Relaxed structures from a DFT study of 3-hexyne adsorbed on β-Si3N4(0001) with 6.0 F and 6.0 NH per nm²

They can include metastable forms and reference structures, such as a clean host or a free molecule. Learned potentials proposed many of the starting structures, and made any amorphous part.

A slab (C6F9H37N60Si45), relaxed in r2SCAN+rVV10 with the first 60 atoms held:
157
Lattice="13.1581 0 0 -6.5791 11.3953 0 0 0 32" pbc="T T F"
H 10.907 0.976 5
H 6.859 1.361 5
H 1.971 1.461 5
H 4.328 4.775 5
H 0.28 5.159 5
H 8.55 5.26 5
H -2.251 8.573 5
H 6.859 8.957 5
H 1.971 9.058 5
H 4.546 1.866 5.36
H -0.657 2.727 5.36
H 9.268 3.005 5.359
H -2.033 5.664 5.36
H 5.922 6.525 5.36
H 2.689 6.803 5.359
H 4.546 9.463 5.36
H -0.657 10.323 5.36
H -3.89 10.602 5.359
N 8.772 0 6.197
Si 10.487 0.212 6.197
Si 7.731 1.379 6.197
Si 1.52 2.207 6.197
N -0.203 2.392 6.197
N 4.609 2.426 6.197
N 8.752 2.779 6.197
N 2.193 3.798 6.197
Si 3.908 4.011 6.197
Si 1.152 5.177 6.197
Si 8.099 6.006 6.197
N -1.97 6.225 6.197
N 6.376 6.191 6.197
N 2.173 6.577 6.197
N -4.386 7.597 6.197
Si -2.672 7.809 6.197
Si 7.731 8.975 6.197
Si 1.52 9.804 6.197
N -0.203 9.989 6.197
N 4.609 10.023 6.197
N -4.406 10.375 6.197
N 4.386 0 7.649
N 10.985 1.02 7.649
N 1.97 1.372 7.649
N 6.782 1.406 7.649
Si 5.059 1.591 7.649
Si -1.152 2.42 7.649
Si 9.251 3.586 7.649
N -2.193 3.799 7.649
N 4.406 4.818 7.649
N 0.203 5.205 7.649
N 8.549 5.171 7.649
Si -1.52 5.389 7.649
Si 5.427 6.218 7.649
Si 2.672 7.384 7.649
N 4.386 7.597 7.649
N -2.173 8.617 7.649
N 1.97 8.969 7.649
N 6.782 9.003 7.649
Si 5.059 9.188 7.649
Si -1.152 10.017 7.649
Si -3.908 11.183 7.649
N 8.771 0.001 9.104
Si 10.488 0.202 9.091
Si 7.737 1.386 9.093
Si 1.511 2.211 9.091
N -0.218 2.386 9.104
N 4.62 2.416 9.105
N 8.755 2.793 9.103
N 2.193 3.799 9.103
Si 3.91 4.001 9.093
Si 1.161 5.184 9.092
Si 8.089 6.01 9.092
N -1.958 6.215 9.103
N 6.361 6.185 9.104
N 2.177 6.593 9.105
N -4.386 7.597 9.102
Si -2.67 7.8 9.092
Si 7.739 8.983 9.091
Si 1.509 9.808 9.092
N -0.22 9.984 9.105
N 4.621 10.013 9.105
N -4.403 10.392 9.109
N 10.949 1.029 10.534
N 1.996 1.401 10.536
N 6.789 1.372 10.536
N 4.371 4.829 10.535
N 0.214 5.172 10.535
N 8.576 5.196 10.533
N -2.211 8.626 10.536
N 1.996 8.998 10.536
N 6.791 8.961 10.531
Si 5.072 1.589 10.573
Si -1.16 2.405 10.57
Si 9.246 3.602 10.568
Si -1.502 5.386 10.568
Si 5.419 6.206 10.571
Si 2.666 7.403 10.571
Si 5.078 9.188 10.572
Si -1.165 10.004 10.572
Si -3.922 11.197 10.584
N 4.381 -0.001 10.68
N -2.191 3.797 10.671
N 4.387 7.599 10.678
N -0.139 2.35 11.946
N 4.609 2.502 11.947
N 8.689 2.745 11.941
N 6.441 6.144 11.944
N -1.967 6.294 11.942
N 2.103 6.551 11.947
N -0.142 9.948 11.946
N 4.616 10.106 11.948
Si 10.457 0.236 11.976
Si 7.724 1.355 11.979
Si 1.551 2.228 11.975
Si 3.887 4.032 11.981
Si 1.147 5.156 11.98
Si 8.128 6.014 11.979
Si -2.693 7.823 11.978
Si 7.723 8.939 11.979
Si 1.544 9.815 11.98
N -4.496 10.347 11.959
N 8.768 0.001 12.132
N 2.193 3.809 12.128
N -4.383 7.594 12.128
H 4.607 1.968 12.809
H -0.601 2.617 12.807
H 9.123 3.033 12.809
H -1.94 5.772 12.809
H 5.979 6.4 12.808
H 2.549 6.831 12.812
H 4.617 9.574 12.81
H -0.605 10.197 12.812
H -4.134 10.66 12.857
F 10.903 1.094 13.247
F 2.069 1.421 13.245
F 6.735 8.867 13.227
F 6.775 1.343 13.258
F 4.343 4.876 13.254
F 0.187 5.127 13.254
F 8.631 5.195 13.252
F -2.22 8.648 13.256
F 2.048 9.003 13.257
H -2 11.142 14.049
H 6.46 11.292 13.984
C -1.76 11.189 15.114
C 6.588 11.298 15.071
H -0.712 10.914 15.249
H 4.694 0.83 15.432
H -0.118 0.946 15.381
H 5.61 9.393 15.418
H 4.514 10.791 15.434
C -5.216 10.875 15.385
H -2.466 9.217 15.643
C -4.084 10.547 15.64
C 5.505 10.435 15.723
C -2.684 10.256 15.903
H 5.579 10.475 16.81
H -2.482 10.358 16.974

A slab (C6F9H37N60Si45), relaxed in r2SCAN+rVV10 with the first 60 atoms held:
157
Lattice="13.1581 0 0 -6.5791 11.3953 0 0 0 32" pbc="T T F"
H 10.907 0.976 5
H 6.859 1.361 5
H 1.971 1.461 5
H 4.328 4.775 5
H 0.28 5.159 5
H 8.55 5.26 5
H -2.251 8.573 5
H 6.859 8.957 5
H 1.971 9.058 5
H 4.546 1.866 5.36
H -0.657 2.727 5.36
H 9.268 3.005 5.359
H -2.033 5.664 5.36
H 5.922 6.525 5.36
H 2.689 6.803 5.359
H 4.546 9.463 5.36
H -0.657 10.323 5.36
H -3.89 10.602 5.359
N 8.772 0 6.197
Si 10.487 0.212 6.197
Si 7.731 1.379 6.197
Si 1.52 2.207 6.197
N -0.203 2.392 6.197
N 4.609 2.426 6.197
N 8.752 2.779 6.197
N 2.193 3.798 6.197
Si 3.908 4.011 6.197
Si 1.152 5.177 6.197
Si 8.099 6.006 6.197
N -1.97 6.225 6.197
N 6.376 6.191 6.197
N 2.173 6.577 6.197
N -4.386 7.597 6.197
Si -2.672 7.809 6.197
Si 7.731 8.975 6.197
Si 1.52 9.804 6.197
N -0.203 9.989 6.197
N 4.609 10.023 6.197
N -4.406 10.375 6.197
N 4.386 0 7.649
N 10.985 1.02 7.649
N 1.97 1.372 7.649
N 6.782 1.406 7.649
Si 5.059 1.591 7.649
Si -1.152 2.42 7.649
Si 9.251 3.586 7.649
N -2.193 3.799 7.649
N 4.406 4.818 7.649
N 0.203 5.205 7.649
N 8.549 5.171 7.649
Si -1.52 5.389 7.649
Si 5.427 6.218 7.649
Si 2.672 7.384 7.649
N 4.386 7.597 7.649
N -2.173 8.617 7.649
N 1.97 8.969 7.649
N 6.782 9.003 7.649
Si 5.059 9.188 7.649
Si -1.152 10.017 7.649
Si -3.908 11.183 7.649
N 8.772 0 9.103
Si 10.488 0.202 9.092
Si 7.737 1.385 9.093
Si 1.511 2.212 9.092
N -0.218 2.387 9.103
N 4.622 2.415 9.109
N 8.754 2.794 9.104
N 2.193 3.799 9.102
Si 3.91 4 9.092
Si 1.16 5.184 9.091
Si 8.089 6.01 9.091
N -1.958 6.215 9.103
N 6.361 6.185 9.104
N 2.176 6.593 9.104
N -4.385 7.597 9.104
Si -2.669 7.8 9.092
Si 7.739 8.982 9.092
Si 1.51 9.808 9.092
N -0.219 9.984 9.104
N 4.621 10.012 9.105
N -4.403 10.392 9.106
N 10.951 1.028 10.535
N 1.997 1.401 10.536
N 6.794 1.371 10.538
N 4.366 4.831 10.533
N 0.212 5.17 10.534
N 8.575 5.197 10.534
N -2.208 8.627 10.537
N 1.996 8.995 10.535
N 6.792 8.962 10.535
Si 5.078 1.595 10.583
Si -1.163 2.407 10.568
Si 9.243 3.602 10.569
Si -1.503 5.386 10.567
Si 5.417 6.203 10.571
Si 2.664 7.399 10.57
Si 5.077 9.184 10.57
Si -1.161 10.006 10.572
Si -3.914 11.201 10.572
N 4.387 0.003 10.679
N 10.964 3.798 10.668
N 4.386 7.596 10.676
N -0.144 2.358 11.941
N 8.688 2.745 11.945
N 6.442 6.146 11.947
N -1.969 6.295 11.941
N 2.101 6.545 11.944
N -0.138 9.951 11.945
N 4.619 10.097 11.946
N -4.48 10.344 11.944
Si 10.47 0.229 11.98
Si 7.733 1.348 11.979
Si 1.543 2.221 11.979
N 4.624 2.513 11.958
Si 3.882 4.032 11.978
Si 1.144 5.149 11.979
Si 8.13 6.017 11.979
Si -2.691 7.824 11.979
Si 7.725 8.947 11.979
Si 1.549 9.815 11.98
N 2.191 3.8 12.13
N -4.384 7.599 12.134
N 2.2 11.393 12.129
H -0.61 2.59 12.809
H 9.129 3.028 12.812
H -1.939 5.773 12.808
H 5.978 6.397 12.811
H 2.547 6.824 12.809
H 4.641 9.573 12.812
H -0.598 10.22 12.807
H -4.087 10.658 12.823
H 4.697 2.039 12.856
F 4.323 4.909 13.236
F 10.928 1.071 13.254
F 6.781 1.316 13.253
F 2.022 1.396 13.252
F 0.186 5.126 13.254
F 8.642 5.202 13.251
F -2.219 8.648 13.259
F 6.771 8.921 13.257
F 2.05 8.997 13.254
H -2.373 11.266 13.766
H 6.467 4.108 14.388
C -2.306 11.302 14.862
H -3.692 9.658 15.139
H -1.435 10.69 15.124
H -4.45 11.264 15.214
C 4.515 1.279 15.274
C 6.464 4.174 15.476
C -3.565 10.686 15.481
C 4.735 2.411 15.626
H 4.333 4.462 15.707
H 6.701 5.201 15.762
H 7.253 3.522 15.853
C 5.101 3.756 16.037
H -3.485 10.678 16.568
H 5.116 3.807 17.13

A slab (C6F9H37N60Si45), relaxed in r2SCAN+rVV10 with the first 60 atoms held:
157
Lattice="13.1581 0 0 -6.5791 11.3953 0 0 0 32" pbc="T T F"
H 10.907 0.976 5
H 6.859 1.361 5
H 1.971 1.461 5
H 4.328 4.775 5
H 0.28 5.159 5
H 8.55 5.26 5
H -2.251 8.573 5
H 6.859 8.957 5
H 1.971 9.058 5
H 4.546 1.866 5.36
H -0.657 2.727 5.36
H 9.268 3.005 5.359
H -2.033 5.664 5.36
H 5.922 6.525 5.36
H 2.689 6.803 5.359
H 4.546 9.463 5.36
H -0.657 10.323 5.36
H -3.89 10.602 5.359
N 8.772 0 6.197
Si 10.487 0.212 6.197
Si 7.731 1.379 6.197
Si 1.52 2.207 6.197
N -0.203 2.392 6.197
N 4.609 2.426 6.197
N 8.752 2.779 6.197
N 2.193 3.798 6.197
Si 3.908 4.011 6.197
Si 1.152 5.177 6.197
Si 8.099 6.006 6.197
N -1.97 6.225 6.197
N 6.376 6.191 6.197
N 2.173 6.577 6.197
N -4.386 7.597 6.197
Si -2.672 7.809 6.197
Si 7.731 8.975 6.197
Si 1.52 9.804 6.197
N -0.203 9.989 6.197
N 4.609 10.023 6.197
N -4.406 10.375 6.197
N 4.386 0 7.649
N 10.985 1.02 7.649
N 1.97 1.372 7.649
N 6.782 1.406 7.649
Si 5.059 1.591 7.649
Si -1.152 2.42 7.649
Si 9.251 3.586 7.649
N -2.193 3.799 7.649
N 4.406 4.818 7.649
N 0.203 5.205 7.649
N 8.549 5.171 7.649
Si -1.52 5.389 7.649
Si 5.427 6.218 7.649
Si 2.672 7.384 7.649
N 4.386 7.597 7.649
N -2.173 8.617 7.649
N 1.97 8.969 7.649
N 6.782 9.003 7.649
Si 5.059 9.188 7.649
Si -1.152 10.017 7.649
Si -3.908 11.183 7.649
N 8.772 0 9.104
Si 10.488 0.203 9.093
Si 7.739 1.385 9.092
Si 1.51 2.212 9.092
N -0.218 2.386 9.104
N 4.621 2.417 9.103
N 8.755 2.794 9.104
N 2.193 3.799 9.103
Si 3.909 4.001 9.093
Si 1.16 5.185 9.092
Si 8.088 6.01 9.092
N -1.958 6.214 9.104
N 6.36 6.186 9.105
N 2.177 6.594 9.108
N -4.387 7.597 9.104
Si -2.67 7.799 9.092
Si 7.738 8.982 9.092
Si 1.511 9.807 9.092
N -0.218 9.984 9.103
N 4.622 10.013 9.105
N -4.404 10.391 9.104
N 10.948 1.03 10.536
N 1.995 1.399 10.536
N 6.792 1.372 10.536
N 4.369 4.827 10.537
N 0.213 5.165 10.532
N 8.575 5.197 10.536
N -2.208 8.625 10.535
N 1.995 8.997 10.537
N 6.792 8.968 10.537
Si 5.075 1.588 10.569
Si -1.161 2.406 10.571
Si 9.244 3.602 10.57
Si -1.502 5.386 10.569
Si 5.416 6.205 10.572
Si 2.662 7.399 10.58
Si 5.075 9.186 10.572
Si -1.164 10.004 10.568
Si -3.915 11.2 10.568
N 4.385 0 10.668
N -2.193 3.798 10.674
N 4.385 7.598 10.677
N -0.14 2.35 11.945
N 4.607 2.495 11.942
N 8.685 2.746 11.945
N 6.44 6.152 11.944
N -1.967 6.298 11.943
N -0.145 9.955 11.942
N 4.615 10.102 11.946
N -4.469 10.342 11.944
Si 10.463 0.233 11.981
Si 7.725 1.352 11.981
Si 1.548 2.218 11.981
Si 3.887 4.027 11.983
Si 1.146 5.149 11.978
Si 8.126 6.016 11.98
N 2.099 6.545 11.953
Si -2.692 7.827 11.979
Si 7.731 8.947 11.977
Si 1.541 9.819 11.978
N 8.771 0.003 12.134
N 2.193 3.799 12.136
N -4.384 7.597 12.132
H 4.646 1.978 12.811
H -0.605 2.595 12.811
H 9.125 3.03 12.812
H -1.947 5.772 12.807
H 5.969 6.37 12.814
H 2.482 6.832 12.85
H 4.64 9.584 12.816
H -0.611 10.187 12.81
H -4.027 10.625 12.809
F 0.165 5.11 13.237
F 10.922 1.073 13.257
F 6.767 1.33 13.255
F 2.043 1.4 13.257
F 4.372 4.853 13.254
F 8.625 5.2 13.256
F -2.233 8.667 13.255
F 6.779 8.928 13.257
F 2.03 9 13.253
H 4.369 7.725 13.777
C 4.364 7.65 14.873
H 1.56 3.695 15.023
H 5.278 7.106 15.137
H 3.511 9.617 15.21
H 5.289 9.593 15.16
C 3.207 6.878 15.296
C 4.401 9.052 15.49
H 0.222 5.751 15.637
C 2.245 6.265 15.689
C 1.372 3.969 16.061
C 1.129 5.477 16.184
H 0.504 3.411 16.417
H 2.241 3.67 16.648
H 4.425 8.984 16.577
H 0.947 5.738 17.231

The free adsorbate (C6H10), relaxed in r2SCAN+rVV10:
16
C6H10
C 2.408 1.383 0.217
C 1.039 1.861 -0.276
C -0.013 0.88 -0.062
C -0.87 0.055 0.135
C -1.892 -0.956 0.349
C -1.542 -2.303 -0.291
H 2.379 1.169 1.285
H 3.167 2.147 0.037
H 2.707 0.472 -0.301
H 1.096 2.103 -1.342
H 0.771 2.793 0.231
H -2.048 -1.09 1.424
H -2.844 -0.596 -0.052
H -1.415 -2.195 -1.368
H -2.333 -3.031 -0.106
H -0.611 -2.693 0.12
